Relaxed crystal structures

Ga4GeAs3 (P-43m), relaxed in r2SCAN:
{"group": "P-43m", "cell": {"a": 5.68}, "sites": [["Ge", "1a", 0, 0, 0], ["As", "3c", 0, 0.5, 0.5], ["Ga", "4e", 0.2476, 0.2476, 0.2476]]}

NaGa3Ge (P4/mmm), relaxed in r2SCAN:
{"group": "P4/mmm", "cell": {"a": 4.356, "c": 10.697}, "sites": [["Na", "1a", 0, 0, 0], ["Na", "1d", 0.5, 0.5, 0.5], ["Ga", "4i", 0, 0.5, 0.2536], ["Ga", "2g", 0, 0, 0.3856], ["Ge", "2h", 0.5, 0.5, 0.1161]]}

Ga4GeBiAs2 (Pmm2), relaxed in r2SCAN:
{"group": "Pmm2", "cell": {"a": 4.105, "b": 7.978, "c": 6.065}, "sites": [["Bi", "1a", 0, 0, 0], ["Ga", "1c", 0.5, 0, 0.2912], ["As", "2h", 0.5, 0.2618, 0.5017], ["Ga", "2g", 0, 0.28, 0.7316], ["Ge", "1b", 0, 0.5, 1.0166], ["Ga", "1d", 0.5, 0.5, 0.2352]]}

Ga5GeBiAs3 (Cm), relaxed in r2SCAN:
{"group": "Cm", "cell": {"a": 21.523, "b": 3.956, "c": 5.964, "beta": 106.03}, "sites": [["Bi", "2a", 0, 0, 0], ["Ga", "2a", 0.5006, 0, 0.3185], ["As", "2a", 0.6042, 0, 0.6185], ["Ga", "2a", 0.1128, 0, 0.8713], ["Ge", "2a", 0.2052, 0, 0.2145], ["Ga", "2a", 0.7005, 0, 0.4645], ["As", "2a", 0.7969, 0, 0.8083], ["Ga", "2a", 0.2993, 0, 0.0581], ["As", "2a", 0.3959, 0, 0.4058], ["Ga", "2a", 0.8889, 0, 0.643]]}

Ga6Ge2BiAs3 (Cm), relaxed in r2SCAN:
{"group": "Cm", "cell": {"a": 21.604, "b": 3.924, "c": 6.842, "beta": 89.83}, "sites": [["Ga", "2a", 0.0061, 0, 0], ["As", "2a", 0.9968, 0, 0.359], ["Ga", "2a", 0.5537, 0, 0.4845], ["As", "2a", 0.5543, 0, 0.8529], ["Ga", "2a", 0.6597, 0, -0.0068], ["Ge", "2a", 0.6599, 0, 0.3527], ["Ga", "2a", 0.2176, 0, 0.4896], ["Ge", "2a", 0.2137, 0, 0.8484], ["Ga", "2a", 0.3139, 0, 0.0033], ["As", "2a", 0.3255, 0, 0.3572], ["Ga", "2a", 0.8862, 0, 0.4521], ["Bi", "2a", 0.8892, 0, 0.85]]}

Ga9Ge2BiAs6 (Imm2), relaxed in r2SCAN:
{"group": "Imm2", "cell": {"a": 3.948, "b": 36.816, "c": 5.881}, "sites": [["Bi", "2a", 0, 0, 0.004], ["Ga", "2b", 0, 0.5, 0.8215], ["As", "4d", 0, 0.4409, 0.0111], ["Ga", "4d", 0, 0.0625, 0.7565], ["As", "4d", 0, 0.1141, 0.0137], ["Ga", "4d", 0, 0.3859, 0.762], ["Ge", "4d", 0, 0.332, 0.0062], ["Ga", "4d", 0, 0.1692, 0.7733], ["As", "4d", 0, 0.2236, 0.0123], ["Ga", "4d", 0, 0.2779, 0.7622]]}

Ga9Ge2BiAs6 (C2), relaxed in r2SCAN:
{"group": "C2", "cell": {"a": 36.88, "b": 5.713, "c": 8.132, "beta": 94.1}, "sites": [["Bi", "2a", 0, 0.003, 0], ["Bi", "2b", 0, 0.0025, 0.5], ["Ga", "4c", -0.0002, 0.3074, 0.7497], ["As", "4c", 0.0588, 0.509, 0.7686], ["As", "4c", 0.0593, 0.507, 0.2693], ["Ga", "4c", 0.0621, 0.7498, 0.0204], ["Ga", "4c", 0.0623, 0.752, 0.5194], ["As", "4c", 0.1147, 0.0079, 0.0384], ["As", "4c", 0.1151, 0.0083, 0.5374], ["Ga", "4c", 0.1128, 0.2498, 0.7877], ["Ga", "4c", 0.1147, 0.2568, 0.2865], ["Ge", "4c", 0.1693, 0.506, 0.3093], ["As", "4c", 0.1665, 0.5096, 0.8108], ["Ga", "4c", 0.169, 0.7542, 0.0604], ["Ga", "4c", 0.1692, 0.7495, 0.559], ["Ge", "4c", 0.2242, 0.0085, 0.0982], ["As", "4c", 0.2225, 0.0067, 0.6003], ["Ga", "4c", 0.2203, 0.2572, 0.8442], ["Ga", "4c", 0.224, 0.2553, 0.3528]]}

Ga9Ge2SiBiAs5 (C2), relaxed in r2SCAN:
{"group": "C2", "cell": {"a": 36.839, "b": 5.703, "c": 8.115, "beta": 93.63}, "sites": [["Bi", "2a", 0, -0.0018, 0], ["Bi", "2b", 0, -0.0058, 0.5], ["Ga", "4c", 0.0005, 0.308, 0.7491], ["As", "4c", 0.0595, 0.5064, 0.7679], ["As", "4c", 0.0588, 0.5053, 0.2684], ["Ga", "4c", 0.0625, 0.7487, 0.0197], ["Ga", "4c", 0.0638, 0.7517, 0.5185], ["As", "4c", 0.1148, 0.0104, 0.0384], ["Ge", "4c", 0.1161, 0.0084, 0.5351], ["Ga", "4c", 0.1145, 0.2476, 0.7853], ["Ga", "4c", 0.1141, 0.2537, 0.2875], ["Ge", "4c", 0.1684, 0.5103, 0.3127], ["As", "4c", 0.1679, 0.51, 0.8191], ["Ga", "4c", 0.1698, 0.7666, 0.0643], ["Ga", "4c", 0.1703, 0.753, 0.569], ["Si", "4c", 0.2235, 0.0157, 0.1029], ["As", "4c", 0.2233, 0.0131, 0.6065], ["Ga", "4c", 0.2224, 0.2622, 0.8542], ["Ga", "4c", 0.2237, 0.2533, 0.3551]]}

Ga9Ge2SiBiAs5 (Cm), relaxed in r2SCAN:
{"group": "Cm", "cell": {"a": 35.568, "b": 4.029, "c": 6.003, "beta": 99.76}, "sites": [["Bi", "2a", 0.0039, 0, 0.0116], ["Ga", "2a", 0.5002, 0, 0.3104], ["As", "2a", 0.5609, 0, 0.5743], ["Ga", "2a", 0.0687, 0, 0.8157], ["Ge", "2a", 0.1204, 0, 0.1466], ["Ga", "2a", 0.6154, 0, 0.3701], ["As", "2a", 0.6694, 0, 0.6826], ["Ga", "2a", 0.1731, 0, 0.914], ["Si", "2a", 0.2218, 0, 0.2548], ["Ga", "2a", 0.7226, 0, 0.4722], ["As", "2a", 0.7753, 0, 0.7904], ["Ga", "2a", 0.2731, 0, 0.0222], ["Ge", "2a", 0.3279, 0, 0.347], ["Ga", "2a", 0.8301, 0, 0.5927], ["As", "2a", 0.8857, 0, 0.8998], ["Ga", "2a", 0.3828, 0, 0.1376], ["As", "2a", 0.4396, 0, 0.4532], ["Ga", "2a", 0.9392, 0, 0.6923]]}

Ga9Ge2SiBiAs5 (P3m1), relaxed in r2SCAN:
{"group": "P3m1", "cell": {"a": 4.08, "c": 29.158}, "sites": [["Bi", "1a", 0, 0, -0.0005], ["Ga", "1b", "1/3", "2/3", 0.0403], ["As", "1b", "1/3", "2/3", 0.1236], ["Ga", "1c", "2/3", "1/3", 0.1512], ["As", "1c", "2/3", "1/3", 0.2352], ["Ga", "1a", 0, 0, 0.2627], ["As", "1a", 0, 0, 0.3466], ["Ga", "1b", "1/3", "2/3", 0.374], ["As", "1b", "1/3", "2/3", 0.458], ["Ga", "1c", "2/3", "1/3", 0.4853], ["As", "1c", "2/3", "1/3", 0.5693], ["Ga", "1a", 0, 0, 0.597], ["Ge", "1a", 0, 0, 0.682], ["Si", "1b", "1/3", "2/3", 0.7078], ["Ge", "1b", "1/3", "2/3", 0.7918], ["Ga", "1a", 0, 0, 0.8134], ["Ga", "1b", "1/3", "2/3", 0.8853], ["Ga", "1a", 0, 0, 0.9068]]}
